Relaxed structures: Fm-3m CaS(100) on Cc Ga2Se3(010)

8 cells of CaS(100) on 3 of Ga2Se3(010), with [010] along [10-1]; the film is strained by +2.6% and −4.7% in the plane and +0.7% along its normal. The learned potential PET-MAD placed the film on the substrate, for up to three pairs of terminations. DFT then relaxed up to 6 Å on each side of the interface, with the rest of the substrate held and the rest of the film rigid, and the same atoms of each slab alone.

The interface (56 Ca, 48 Ga, 56 S and 72 Se atoms), relaxed in r2SCAN+rVV10:
232
Lattice="-8.7997 6.3271 0 -11.1735 -6.3271 0 0 0 56" pbc="T T F"
Se -15.631 -0.99 7.202
Se -8.973 -0.99 7.202
Se -2.316 -0.99 7.202
Se -11.057 -4.035 7.355
Se -13.199 2.292 7.355
Se -6.541 2.292 7.355
Ga -13.683 0.073 7.81
Ga -7.025 0.074 7.81
Ga -0.367 0.073 7.81
Se -7.882 -4.092 9.187
Se -10.024 2.235 9.187
Se -3.367 2.235 9.187
Ga -12.229 -3.347 9.291
Ga -16.551 -0.249 9.271
Ga -9.893 -0.25 9.271
Ga -3.235 -0.25 9.271
Ga -14.371 2.98 9.291
Ga -7.713 2.98 9.291
Se -12.258 -0.918 9.476
Se -5.601 -0.918 9.476
Se -7.743 5.409 9.476
Ga -15.561 -3.163 11.213
Ga -8.903 -3.163 11.213
Ga -11.045 3.164 11.213
Se -11.131 -4.215 11.304
Se -15.486 -0.834 11.286
Se -8.828 -0.834 11.286
Se -2.171 -0.834 11.286
Se -13.273 2.112 11.304
Se -6.615 2.112 11.304
Se -7.808 -4.217 13.147
Se -9.95 2.11 13.147
Se -3.293 2.11 13.147
Ga -12.251 -3.162 13.212
Ga -5.594 -3.162 13.212
Se -18.781 -0.83 13.168
Se -12.123 -0.83 13.168
Se -5.466 -0.83 13.168
Ga -7.736 3.166 13.212
Se -15.621 -0.901 15.029
Se -8.963 -0.901 15.029
Se -2.306 -0.901 15.029
Ga -13.278 -0.193 15.105
Ga -6.62 -0.192 15.105
Ga -8.762 6.135 15.105
Ga -8.878 -3.356 15.176
Ga -11.02 2.971 15.176
Ga -4.362 2.971 15.176
Se -11.221 -4.064 15.252
Se -13.363 2.263 15.252
Se -6.705 2.263 15.252
Se -14.381 -3.994 17.114
Se -7.724 -3.994 17.114
Se -12.208 -1.053 17.134
Se -5.551 -1.053 17.134
Ga -16.651 0.002 17.069
Ga -9.994 0.002 17.069
Ga -3.336 0.002 17.069
Se -9.865 2.333 17.114
Se -7.692 5.274 17.134
Se -11.052 -3.994 19
Se -15.537 -1.053 18.98
Se -8.879 -1.053 18.98
Se -2.222 -1.053 18.98
Ga -13.322 0.002 19.044
Ga -6.665 0.002 19.044
Ga -0.007 0.002 19.044
Se -13.194 2.333 19
Se -6.537 2.333 19
Se -7.892 -4.064 20.862
Ga -12.207 -3.356 20.937
Se -10.034 2.263 20.862
Se -3.377 2.263 20.862
Ga -14.349 2.971 20.937
Ga -7.691 2.971 20.937
Ga -16.607 -0.193 21.009
Ga -9.949 -0.193 21.009
Ga -3.291 -0.192 21.009
Se -12.292 -0.901 21.084
Se -5.635 -0.901 21.084
Se -7.776 5.426 21.084
Ga -8.923 -3.162 22.902
Se -15.452 -0.83 22.946
Se -8.794 -0.83 22.946
Se -2.137 -0.83 22.946
Ga -11.065 3.165 22.902
Ga -4.407 3.166 22.902
Se -11.137 -4.217 22.966
Se -13.279 2.11 22.966
Se -6.621 2.11 22.966
Se -18.701 -0.856 24.763
Se -5.558 -0.859 24.755
Se -12.255 -0.795 24.826
Se -9.927 2.072 24.786
Se -3.288 2.147 24.814
Se -7.85 -4.186 24.865
Ga -12.219 -3.116 24.881
Ga -14.416 3.135 24.893
Ga -7.72 3.159 24.888
Se -2.304 -0.885 26.365
Ga -8.733 6.143 26.644
Ga -11.096 3.015 26.687
Ga -6.586 -0.24 26.772
Ga -4.393 3.005 26.82
Se -11.203 -4.073 26.901
Ga -8.881 -3.318 26.936
Ga -13.199 -0.268 26.917
Se -13.362 2.223 26.922
Se -6.712 2.24 26.936
Se -8.909 -0.862 27.039
Se -15.601 -0.938 27.064
Ga -3.627 0.02 28.101
Se -7.549 -4.21 28.692
Se -3.138 2.206 28.693
Se -12.022 -1.196 28.777
Se -5.535 -1.093 28.764
Se -10.103 2.534 28.756
Se -8.091 5.468 28.808
Ga -17.039 -0.141 28.978
Ga -10.124 0.192 28.995
S -17.086 -0.76 31.27
S -9.517 0.513 31.268
Ca -7.847 3.138 31.377
Ca -10.695 -5.59 31.597
Ca -15.01 -2.498 31.63
Ca -7.207 -0.898 31.632
Ca -11.708 2.312 31.605
Ca -11.324 -1.742 31.722
S -5.666 1.571 31.684
Ca -15.542 1.675 31.714
S -10.043 4.697 31.718
S -12.876 -4.078 31.768
S -9.048 -3.199 31.76
S -5.039 -2.435 31.785
S -13.435 -0.009 31.778
Ca -3.448 -0.037 31.786
S -7.824 3.116 34.388
S -10.669 -5.622 34.476
Ca -12.886 -4.024 34.54
Ca -9.015 -3.215 34.509
S -15.107 -2.428 34.48
Ca -5.093 -2.435 34.545
S -11.203 -1.615 34.539
Ca -17.278 -0.844 34.549
S -7.31 -0.833 34.481
Ca -13.409 -0.042 34.516
Ca -9.504 0.719 34.549
S -15.626 1.519 34.538
Ca -5.635 1.543 34.48
S -11.67 2.3 34.483
Ca -10.013 4.687 34.491
S -3.426 -0.048 34.556
Ca -10.695 -5.592 37.358
S -12.894 -4.011 37.358
S -9.001 -3.22 37.358
Ca -15.094 -2.429 37.358
S -5.108 -2.429 37.358
Ca -11.201 -1.638 37.358
S -17.294 -0.847 37.358
Ca -7.308 -0.847 37.358
S -13.401 -0.056 37.358
Ca -3.414 -0.056 37.358
S -9.508 0.735 37.358
Ca -15.601 1.526 37.358
S -5.614 1.526 37.358
Ca -11.708 2.317 37.358
Ca -7.814 3.107 37.358
S -10.014 4.689 37.358
S -10.695 -5.592 40.219
Ca -12.894 -4.011 40.219
Ca -9.001 -3.22 40.219
S -15.094 -2.429 40.219
Ca -5.108 -2.429 40.219
S -11.201 -1.638 40.219
Ca -17.294 -0.847 40.219
S -7.308 -0.847 40.219
Ca -13.401 -0.056 40.219
S -3.414 -0.056 40.219
Ca -9.508 0.735 40.219
S -15.601 1.526 40.219
Ca -5.614 1.526 40.219
S -11.708 2.317 40.219
S -7.814 3.107 40.219
Ca -10.014 4.689 40.219
Ca -10.695 -5.592 43.081
S -12.894 -4.011 43.081
S -9.001 -3.22 43.081
Ca -15.094 -2.429 43.081
S -5.108 -2.429 43.081
Ca -11.201 -1.638 43.081
S -17.294 -0.847 43.081
Ca -7.308 -0.847 43.081
S -13.401 -0.056 43.081
Ca -3.414 -0.056 43.081
S -9.508 0.735 43.081
Ca -15.601 1.526 43.081
S -5.614 1.526 43.081
Ca -11.708 2.317 43.081
Ca -7.814 3.107 43.081
S -10.014 4.689 43.081
S -10.695 -5.594 45.914
Ca -12.893 -4.01 45.949
Ca -8.999 -3.219 45.949
S -15.095 -2.431 45.914
Ca -5.106 -2.428 45.949
S -11.202 -1.64 45.914
Ca -17.293 -0.846 45.949
S -7.308 -0.849 45.914
Ca -13.399 -0.056 45.949
S -3.415 -0.058 45.914
Ca -9.506 0.735 45.949
S -15.602 1.524 45.914
Ca -5.613 1.526 45.949
S -11.708 2.315 45.914
S -7.815 3.106 45.914
Ca -10.012 4.69 45.949
Ca -10.692 -5.596 48.719
Ca -15.092 -2.433 48.719
Ca -11.199 -1.642 48.719
Ca -7.306 -0.851 48.719
Ca -3.412 -0.06 48.719
Ca -15.599 1.522 48.719
Ca -11.705 2.313 48.719
Ca -7.812 3.104 48.719
S -12.892 -4.014 48.804
S -8.999 -3.223 48.804
S -5.106 -2.432 48.804
S -17.292 -0.85 48.804
S -13.399 -0.059 48.804
S -9.505 0.731 48.804
S -5.612 1.522 48.804
S -10.012 4.686 48.804

The strained slab of Fm-3m CaS(100) alone (56 Ca and 56 S atoms), relaxed in r2SCAN+rVV10:
112
Lattice="-8.7997 6.3271 0 -11.1735 -6.3271 0 0 0 30.24" pbc="T T F"
S -12.899 -4.007 6.534
S -9.006 -3.216 6.534
S -5.113 -2.425 6.534
S -17.299 -0.843 6.534
S -13.406 -0.052 6.534
S -9.512 0.739 6.534
S -5.619 1.529 6.534
S -10.019 4.693 6.534
Ca -10.699 -5.589 6.63
Ca -15.099 -2.425 6.63
Ca -11.206 -1.635 6.63
Ca -7.313 -0.843 6.63
Ca -3.419 -0.053 6.63
Ca -15.606 1.53 6.63
Ca -11.712 2.32 6.63
Ca -7.819 3.111 6.63
S -10.7 -5.587 9.42
Ca -12.9 -4.006 9.397
Ca -9.007 -3.215 9.397
S -15.099 -2.424 9.42
Ca -5.113 -2.424 9.397
S -11.206 -1.633 9.42
Ca -17.3 -0.842 9.397
S -7.313 -0.842 9.42
Ca -13.406 -0.051 9.397
S -3.419 -0.051 9.42
Ca -9.513 0.74 9.397
S -15.606 1.531 9.42
Ca -5.62 1.53 9.397
S -11.713 2.322 9.42
S -7.819 3.113 9.42
Ca -10.02 4.694 9.397
Ca -10.7 -5.585 12.259
S -12.899 -4.003 12.259
S -9.006 -3.212 12.259
Ca -15.099 -2.421 12.259
S -5.113 -2.421 12.259
Ca -11.206 -1.631 12.259
S -17.299 -0.84 12.259
Ca -7.313 -0.84 12.259
S -13.406 -0.049 12.259
Ca -3.419 -0.049 12.259
S -9.513 0.742 12.259
Ca -15.606 1.533 12.259
S -5.619 1.533 12.259
Ca -11.713 2.324 12.259
Ca -7.819 3.115 12.259
S -10.019 4.696 12.259
S -10.7 -5.585 15.121
Ca -12.899 -4.003 15.121
Ca -9.006 -3.212 15.121
S -15.099 -2.421 15.121
Ca -5.113 -2.421 15.121
S -11.206 -1.631 15.121
Ca -17.299 -0.84 15.121
S -7.313 -0.84 15.121
Ca -13.406 -0.049 15.121
S -3.419 -0.049 15.121
Ca -9.513 0.742 15.121
S -15.606 1.533 15.121
Ca -5.619 1.533 15.121
S -11.713 2.324 15.121
S -7.819 3.115 15.121
Ca -10.019 4.696 15.121
Ca -10.7 -5.585 17.982
S -12.899 -4.003 17.982
S -9.006 -3.212 17.982
Ca -15.099 -2.421 17.982
S -5.113 -2.421 17.982
Ca -11.206 -1.631 17.982
S -17.299 -0.84 17.982
Ca -7.313 -0.84 17.982
S -13.406 -0.049 17.982
Ca -3.419 -0.049 17.982
S -9.513 0.742 17.982
Ca -15.606 1.533 17.982
S -5.619 1.533 17.982
Ca -11.713 2.324 17.982
Ca -7.819 3.115 17.982
S -10.019 4.696 17.982
S -10.7 -5.587 20.815
S -15.1 -2.424 20.815
S -11.207 -1.633 20.815
S -7.313 -0.842 20.815
S -3.42 -0.051 20.815
S -15.607 1.531 20.815
S -11.713 2.322 20.815
S -7.82 3.113 20.815
Ca -12.898 -4.003 20.851
Ca -9.004 -3.212 20.851
Ca -5.111 -2.421 20.851
Ca -17.298 -0.839 20.851
Ca -13.404 -0.048 20.851
Ca -9.511 0.743 20.851
Ca -5.618 1.533 20.851
Ca -10.017 4.697 20.851
Ca -10.697 -5.589 23.621
Ca -15.097 -2.425 23.621
Ca -11.204 -1.635 23.621
Ca -7.311 -0.844 23.621
Ca -3.417 -0.053 23.621
Ca -15.604 1.529 23.621
Ca -11.71 2.32 23.621
Ca -7.817 3.111 23.621
S -12.897 -4.007 23.706
S -9.004 -3.216 23.706
S -5.111 -2.425 23.706
S -17.297 -0.843 23.706
S -13.404 -0.052 23.706
S -9.51 0.739 23.706
S -5.617 1.529 23.706
S -10.017 4.693 23.706
